Relaxed crystal structures

Rb2MgSiS4 (I-42m), relaxed in r2SCAN+rVV10:
{"group": "I-42m", "cell": {"a": 7.908, "c": 6.36}, "sites": [["Rb", "4c", 0, 0.5, 0], ["Mg", "2b", 0, 0, 0.5], ["Si", "2a", 0, 0, 0], ["S", "8i", 0.1496, 0.1496, 0.2127]]}

RbMgAlS3 (C2221), relaxed in r2SCAN+rVV10:
{"group": "C222_1", "cell": {"a": 9.563, "b": 11.242, "c": 5.866}, "sites": [["Rb", "4b", 0, 0.6695, 0.25], ["Mg", "4a", 0.172, 0, 0], ["Al", "4a", 0.8481, 0, 0], ["S", "4b", 0, 0.1052, 0.25], ["S", "8c", 0.2737, 0.8798, 0.2837]]}

CsMgAlS3 (C2221), no spin, relaxed in r2SCAN+rVV10:
{"group": "C222_1", "cell": {"a": 9.8, "b": 11.543, "c": 5.898}, "sites": [["Cs", "4b", 0, 0.6661, 0.25], ["Mg", "4a", 0.1676, 0, 0], ["Al", "4a", 0.8511, 0, 0], ["S", "4b", 0, 0.1026, 0.25], ["S", "8c", 0.2677, 0.8838, 0.2825]]}

K2MgSnS4 (I-42m), relaxed in r2SCAN+rVV10:
{"group": "I-42m", "cell": {"a": 7.715, "c": 6.551}, "sites": [["K", "4c", 0, 0.5, 0], ["Mg", "2b", 0, 0, 0.5], ["Sn", "2a", 0, 0, 0], ["S", "8i", 0.167, 0.167, 0.2413]]}

Rb2MgSnS4 (I-42m), relaxed in r2SCAN+rVV10:
{"group": "I-42m", "cell": {"a": 7.984, "c": 6.628}, "sites": [["Rb", "4c", 0, 0.5, 0], ["Mg", "2b", 0, 0, 0.5], ["Sn", "2a", 0, 0, 0], ["S", "8i", 0.1605, 0.1605, 0.2412]]}

K2MgHfS4 (I-42m), relaxed in r2SCAN+rVV10:
{"group": "I-42m", "cell": {"a": 7.756, "c": 6.528}, "sites": [["K", "4c", 0, 0.5, 0], ["Mg", "2b", 0, 0, 0.5], ["Hf", "2a", 0, 0, 0], ["S", "8i", 0.1658, 0.1658, 0.2397]]}

Na2MgSiS4 (I-42m), relaxed in r2SCAN+rVV10:
{"group": "I-42m", "cell": {"a": 7.117, "c": 6.217}, "sites": [["Na", "4c", 0, 0.5, 0], ["Mg", "2b", 0, 0, 0.5], ["Si", "2a", 0, 0, 0], ["S", "8i", 0.1681, 0.1681, 0.2106]]}
